Relaxed crystal structures

Ag16Be8HfSi7Te32 (I-4), relaxed in HSEsol:
{"group": "I-4", "cell": {"a": 12.362, "c": 22.916}, "sites": [["Ag", "2a", 0, 0, 0], ["Ag", "2b", 0, 0, 0.5], ["Ag", "4f", 0, 0.5, 0.0009], ["Ag", "8g", 0.001, 0.2515, 0.1246], ["Ag", "8g", 0.0012, 0.7466, 0.626], ["Ag", "8g", 0.2447, 0.7471, 0.7481], ["Be", "8g", 0.0009, 0.2486, 0.8755], ["Be", "8g", 0.0039, 0.7582, 0.3783], ["Hf", "2c", 0, 0.5, 0.25], ["Si", "2d", 0, 0.5, 0.75], ["Si", "4e", 0, 0, 0.2499], ["Si", "8g", 0.2487, 0.7488, 0.0007], ["Te", "8g", 0.1038, 0.6277, 0.8148], ["Te", "8g", 0.1052, 0.1259, 0.3154], ["Te", "8g", 0.1069, 0.1261, 0.8151], ["Te", "8g", 0.1108, 0.6402, 0.3178], ["Te", "8g", 0.1208, 0.3547, 0.4343], ["Te", "8g", 0.1224, 0.3553, 0.936], ["Te", "8g", 0.1228, 0.8558, 0.936], ["Te", "8g", 0.1269, 0.8617, 0.4374]]}

Ag16CdBe7Si8Te32 (I-4), relaxed in HSEsol:
{"group": "I-4", "cell": {"a": 12.382, "c": 22.963}, "sites": [["Ag", "2a", 0, 0, 0], ["Ag", "2b", 0, 0, 0.5], ["Ag", "4f", 0, 0.5, 0.5002], ["Ag", "8g", 0.0018, 0.2507, 0.6264], ["Ag", "8g", 0.0036, 0.2442, 0.1204], ["Ag", "8g", 0.2452, 0.7462, 0.7522], ["Cd", "2c", 0, 0.5, 0.25], ["Be", "2d", 0, 0.5, 0.75], ["Be", "4e", 0, 0, 0.2496], ["Be", "8g", 0.2481, 0.75, 0.4993], ["Si", "8g", 0.0004, 0.7487, 0.8757], ["Si", "8g", 0.0038, 0.2443, 0.3773], ["Te", "8g", 0.1043, 0.3782, 0.8106], ["Te", "8g", 0.1042, 0.8765, 0.3102], ["Te", "8g", 0.1052, 0.8769, 0.8114], ["Te", "8g", 0.1219, 0.3649, 0.3184], ["Te", "8g", 0.1243, 0.6459, 0.4395], ["Te", "8g", 0.1248, 0.147, 0.9415], ["Te", "8g", 0.1281, 0.6436, 0.9398], ["Te", "8g", 0.1301, 0.1386, 0.4411]]}

Ag16Be8SnSi7Te32 (I-4), relaxed in HSEsol:
{"group": "I-4", "cell": {"a": 12.364, "c": 22.901}, "sites": [["Ag", "2a", 0, 0, 0], ["Ag", "2b", 0, 0, 0.5], ["Ag", "4f", 0, 0.5, 0.0003], ["Ag", "8g", 0.0014, 0.2508, 0.626], ["Ag", "8g", 0.0015, 0.2473, 0.1222], ["Ag", "8g", 0.2471, 0.748, 0.7507], ["Be", "8g", 0.0005, 0.7493, 0.8753], ["Be", "8g", 0.0021, 0.2457, 0.3767], ["Sn", "2c", 0, 0.5, 0.25], ["Si", "2d", 0, 0.5, 0.75], ["Si", "4e", 0, 0, 0.2496], ["Si", "8g", 0.2491, 0.7496, 0.4995], ["Te", "8g", 0.105, 0.3734, 0.8147], ["Te", "8g", 0.1053, 0.8726, 0.3143], ["Te", "8g", 0.1058, 0.8729, 0.8153], ["Te", "8g", 0.1157, 0.3636, 0.3204], ["Te", "8g", 0.1213, 0.1458, 0.9365], ["Te", "8g", 0.1213, 0.6452, 0.4351], ["Te", "8g", 0.1232, 0.6438, 0.9357], ["Te", "8g", 0.125, 0.1406, 0.4364]]}

Ag16Be8Si8Te31S (P1), relaxed in HSEsol:
{"group": "P1", "cell": {"a": 12.326, "b": 12.282, "c": 14.264, "alpha": 115.26, "beta": 115.62, "gamma": 89.99}, "sites": [["Ag", "1a", 0, 0, 0], ["Ag", "1a", 0.1104, 0.3373, 0.2233], ["Ag", "1a", -0.0214, -0.0189, 0.4859], ["Ag", "1a", 0.1033, 0.3543, 0.7407], ["Ag", "1a", -0.0193, 0.478, -0.0147], ["Ag", "1a", 0.1024, 0.8561, 0.234], ["Ag", "1a", -0.0212, 0.478, 0.4857], ["Ag", "1a", 0.1031, 0.8552, 0.7354], ["Ag", "1a", 0.4824, -0.0225, -0.0156], ["Ag", "1a", 0.6053, 0.3589, 0.2351], ["Ag", "1a", 0.4734, -0.0181, 0.4812], ["Ag", "1a", 0.6033, 0.3554, 0.7351], ["Ag", "1a", 0.4789, 0.4784, -0.013], ["Ag", "1a", 0.6016, 0.8576, 0.2339], ["Ag", "1a", 0.4776, 0.482, 0.4855], ["Ag", "1a", 0.6048, 0.8596, 0.7363], ["Be", "1a", 0.2295, 0.2216, 0.0012], ["Be", "1a", 0.227, 0.2309, 0.484], ["Be", "1a", 0.2278, 0.7309, -0.0153], ["Be", "1a", 0.228, 0.7289, 0.4844], ["Be", "1a", 0.7299, 0.2302, -0.014], ["Be", "1a", 0.7254, 0.2312, 0.4839], ["Be", "1a", 0.7305, 0.73, -0.0146], ["Be", "1a", 0.7276, 0.7317, 0.4849], ["Si", "1a", 0.3447, 0.1108, 0.2255], ["Si", "1a", 0.3519, 0.1059, 0.737], ["Si", "1a", 0.3528, 0.6044, 0.235], ["Si", "1a", 0.3532, 0.6048, 0.7357], ["Si", "1a", 0.8535, 0.1055, 0.2346], ["Si", "1a", 0.8541, 0.1059, 0.7371], ["Si", "1a", 0.855, 0.6049, 0.2355], ["Si", "1a", 0.8535, 0.6076, 0.7365], ["S", "1a", 0.1988, 0.1665, 0.1114], ["Te", "1a", 0.0453, 0.2763, 0.3605], ["Te", "1a", 0.3902, 0.4096, 0.1053], ["Te", "1a", 0.2868, 0.0671, 0.3578], ["Te", "1a", 0.1819, 0.1694, 0.6064], ["Te", "1a", 0.0504, 0.2712, 0.8717], ["Te", "1a", 0.394, 0.4131, 0.6055], ["Te", "1a", 0.2919, 0.0624, 0.868], ["Te", "1a", 0.1823, 0.6683, 0.1056], ["Te", "1a", 0.0456, 0.7771, 0.3645], ["Te", "1a", 0.3905, 0.9168, 0.1037], ["Te", "1a", 0.2863, 0.5597, 0.3606], ["Te", "1a", 0.1819, 0.6676, 0.6058], ["Te", "1a", 0.0453, 0.78, 0.8677], ["Te", "1a", 0.3935, 0.9144, 0.6052], ["Te", "1a", 0.2909, 0.5639, 0.866], ["Te", "1a", 0.6822, 0.1689, 0.1061], ["Te", "1a", 0.541, 0.2775, 0.3605], ["Te", "1a", 0.8975, 0.4119, 0.1075], ["Te", "1a", 0.7904, 0.0654, 0.3647], ["Te", "1a", 0.6817, 0.1674, 0.6055], ["Te", "1a", 0.5455, 0.2749, 0.8645], ["Te", "1a", 0.8949, 0.4137, 0.608], ["Te", "1a", 0.7967, 0.0642, 0.8697], ["Te", "1a", 0.6829, 0.6681, 0.106], ["Te", "1a", 0.5434, 0.7766, 0.3634], ["Te", "1a", 0.8951, 0.9159, 0.1028], ["Te", "1a", 0.7925, 0.5658, 0.3664], ["Te", "1a", 0.6816, 0.6691, 0.6057], ["Te", "1a", 0.5465, 0.7737, 0.8627], ["Te", "1a", 0.894, 0.9139, 0.606], ["Te", "1a", 0.7921, 0.5628, 0.8652]]}

Ag16ZnBe7Si8Te32 (I-4), relaxed in HSEsol:
{"group": "I-4", "cell": {"a": 12.365, "c": 22.877}, "sites": [["Ag", "2a", 0, 0, 0], ["Ag", "2b", 0, 0, 0.5], ["Ag", "4f", 0, 0.5, 0.5001], ["Ag", "8g", 0.0008, 0.2507, 0.6257], ["Ag", "8g", 0.0016, 0.2473, 0.1225], ["Ag", "8g", 0.2472, 0.748, 0.7512], ["Zn", "2c", 0, 0.5, 0.25], ["Be", "2d", 0, 0.5, 0.75], ["Be", "4e", 0, 0, 0.2498], ["Be", "8g", 0.2489, 0.75, 0.4996], ["Si", "8g", 0.0001, 0.7496, 0.8753], ["Si", "8g", 0.002, 0.2464, 0.3763], ["Te", "8g", 0.1049, 0.3776, 0.8105], ["Te", "8g", 0.1052, 0.877, 0.3103], ["Te", "8g", 0.1057, 0.8773, 0.811], ["Te", "8g", 0.1142, 0.3703, 0.3147], ["Te", "8g", 0.1261, 0.1456, 0.9407], ["Te", "8g", 0.1255, 0.6452, 0.4395], ["Te", "8g", 0.1276, 0.6439, 0.9397], ["Te", "8g", 0.129, 0.1409, 0.4405]]}

Ag16Be8Si8Te31Se (P1), relaxed in HSEsol:
{"group": "P1", "cell": {"a": 12.336, "b": 12.311, "c": 14.293, "alpha": 115.36, "beta": 115.58, "gamma": 90.01}, "sites": [["Ag", "1a", 0, 0, 0], ["Ag", "1a", 0.1167, 0.3549, 0.2351], ["Ag", "1a", -0.012, -0.0099, 0.4923], ["Ag", "1a", 0.1124, 0.3638, 0.7451], ["Ag", "1a", -0.0106, 0.4884, -0.0079], ["Ag", "1a", 0.1123, 0.865, 0.241], ["Ag", "1a", -0.0118, 0.4879, 0.4923], ["Ag", "1a", 0.1125, 0.8642, 0.7416], ["Ag", "1a", 0.4906, -0.012, -0.0084], ["Ag", "1a", 0.6142, 0.3668, 0.242], ["Ag", "1a", 0.4849, -0.0095, 0.4895], ["Ag", "1a", 0.6128, 0.3645, 0.7417], ["Ag", "1a", 0.4882, 0.4883, -0.007], ["Ag", "1a", 0.6118, 0.8658, 0.2409], ["Ag", "1a", 0.4876, 0.4907, 0.4924], ["Ag", "1a", 0.6136, 0.8673, 0.7424], ["Be", "1a", 0.2385, 0.2342, 0.0012], ["Be", "1a", 0.237, 0.2397, 0.4911], ["Be", "1a", 0.2376, 0.7397, -0.0085], ["Be", "1a", 0.2376, 0.7385, 0.4912], ["Be", "1a", 0.7387, 0.2395, -0.0078], ["Be", "1a", 0.7358, 0.2399, 0.4908], ["Be", "1a", 0.739, 0.7393, -0.0082], ["Be", "1a", 0.7374, 0.7403, 0.4916], ["Si", "1a", 0.3574, 0.1176, 0.2356], ["Si", "1a", 0.3617, 0.1149, 0.7428], ["Si", "1a", 0.3625, 0.614, 0.2417], ["Si", "1a", 0.3627, 0.6141, 0.742], ["Si", "1a", 0.8628, 0.1146, 0.2414], ["Si", "1a", 0.8632, 0.1148, 0.7429], ["Si", "1a", 0.8637, 0.6142, 0.2419], ["Si", "1a", 0.8629, 0.616, 0.7425], ["Se", "1a", 0.2015, 0.1763, 0.1157], ["Te", "1a", 0.0548, 0.2852, 0.3686], ["Te", "1a", 0.4016, 0.4203, 0.1123], ["Te", "1a", 0.2979, 0.075, 0.3669], ["Te", "1a", 0.1916, 0.1781, 0.6128], ["Te", "1a", 0.0578, 0.2824, 0.8757], ["Te", "1a", 0.4037, 0.4223, 0.6122], ["Te", "1a", 0.3009, 0.072, 0.8731], ["Te", "1a", 0.1921, 0.6774, 0.1124], ["Te", "1a", 0.0549, 0.7859, 0.3711], ["Te", "1a", 0.4017, 0.9245, 0.1111], ["Te", "1a", 0.298, 0.5707, 0.369], ["Te", "1a", 0.1917, 0.6766, 0.6123], ["Te", "1a", 0.055, 0.7874, 0.8728], ["Te", "1a", 0.4031, 0.9233, 0.612], ["Te", "1a", 0.3003, 0.5729, 0.8719], ["Te", "1a", 0.692, 0.1779, 0.1127], ["Te", "1a", 0.552, 0.2861, 0.3687], ["Te", "1a", 0.9056, 0.4218, 0.1132], ["Te", "1a", 0.8, 0.074, 0.3712], ["Te", "1a", 0.6915, 0.1767, 0.6122], ["Te", "1a", 0.5547, 0.2845, 0.8711], ["Te", "1a", 0.904, 0.4227, 0.6138], ["Te", "1a", 0.8038, 0.0734, 0.8743], ["Te", "1a", 0.6923, 0.6771, 0.1125], ["Te", "1a", 0.5537, 0.7856, 0.3705], ["Te", "1a", 0.9043, 0.9239, 0.1107], ["Te", "1a", 0.8015, 0.5743, 0.3725], ["Te", "1a", 0.6916, 0.678, 0.6125], ["Te", "1a", 0.5554, 0.7839, 0.87], ["Te", "1a", 0.9037, 0.9229, 0.6125], ["Te", "1a", 0.801, 0.5725, 0.8716]]}

Ag16MgBe7Si8Te32 (I-4), relaxed in HSEsol:
{"group": "I-4", "cell": {"a": 12.376, "c": 22.957}, "sites": [["Ag", "2a", 0, 0, 0], ["Ag", "2b", 0, 0, 0.5], ["Ag", "4f", 0, 0.5, 0.5], ["Ag", "8g", 0.0015, 0.2512, 0.6259], ["Ag", "8g", 0.0026, 0.2459, 0.1215], ["Ag", "8g", 0.2453, 0.7459, 0.7524], ["Mg", "2c", 0, 0.5, 0.25], ["Be", "2d", 0, 0.5, 0.75], ["Be", "4e", 0, 0, 0.2498], ["Be", "8g", 0.2484, 0.7498, 0.4993], ["Si", "8g", 0.0002, 0.7492, 0.8756], ["Si", "8g", 0.0036, 0.2441, 0.3774], ["Te", "8g", 0.1043, 0.378, 0.8106], ["Te", "8g", 0.1046, 0.8771, 0.3105], ["Te", "8g", 0.1053, 0.8773, 0.8114], ["Te", "8g", 0.1195, 0.3648, 0.3172], ["Te", "8g", 0.1245, 0.6458, 0.4394], ["Te", "8g", 0.1255, 0.1463, 0.9412], ["Te", "8g", 0.1277, 0.6439, 0.9399], ["Te", "8g", 0.1301, 0.1389, 0.4412]]}
